Computed properties of Na4CuP2 (R-3m)

Na4CuP2 was built from Na4ZnAs2 (R-3m; itself a constructed crystal) by replacing As by P, then replacing Zn by Cu.

How was it computed?
VASP relaxed the cell in r2SCAN, with PBE PAW potentials (Na_pv, P, Cu), a 500 eV cutoff, Gaussian smearing of 0.1 eV. That geometry also served for the hybrid HSE06 (VASP). A copy was also relaxed with PBEsol (Quantum ESPRESSO) and the machine-learned potential MACE-MPA-0.

Computing times, on virtual CPUs of a shared Intel Xeon server
Method | k-points | One run
r2SCAN (VASP) | 8×8×8 | not given
r2SCAN (GPAW) | 8×8×8 | 7.3 min on 8 CPUs
PBEsol (Quantum ESPRESSO) | 8×8×8 | not given
r2SCAN+rVV10 (VASP) | 8×8×8 | not given
HSE06 (VASP) | 8×8×8 | not given
MACE-MPA-0 | n/a | under 1 s on 1 CPU
One run is the wall time to compute the 7-atom cell from scratch, at fixed geometry with those k-points, plus any analysis of its bands, orbitals and charges, which differs between methods. HSE06 (VASP) takes its exact exchange from every second k-point along each axis.

The formation energy's elemental references include orthorhombic P. HSE06 tends to make a metal's bands too wide and its moments too large, so a GGA is often nearer to measurement. The density of states is a broadened average over interpolated bands, and can be 20% or more from the value at the Fermi level itself.

What does the calculation predict?
Property | Method and value
Formation energy (eV/atom) | r2SCAN gives −0.384, PBEsol gives −0.248, MACE-MPA-0 gives −0.307
Volume per atom (Å³) | r2SCAN gives 23.70, PBEsol gives 23.64, MACE-MPA-0 gives 25.29
Bulk modulus (GPa) | MACE-MPA-0 gives 34
Density of states at E_F (states/eV per atom) | r2SCAN gives 0.52, HSE06 gives 0.40, PBEsol gives 0.50

It has no band gap in r2SCAN, and the states at the Fermi level are mainly P p and Cu d. It has none in HSE06 either.

What is known of its stability?
At 0 K, MACE-MPA-0 finds no imaginary vibration in a supercell of 56 atoms.

Where are the atoms?
The crystal is trigonal (R-3m). Its primitive cell in fractional coordinates:
a, b, c = 4.849, 4.849, 8.614 Å; α, β, γ = 106.35°, 106.35°, 60°
Na 0.2063 0.2063 0.619
Na 0.7937 0.7937 0.381
Na 0.3834 0.3834 0.1502
Na 0.6166 0.6166 0.8498
Cu 0 0 0
P 0.0873 0.0873 0.262
P 0.9127 0.9127 0.738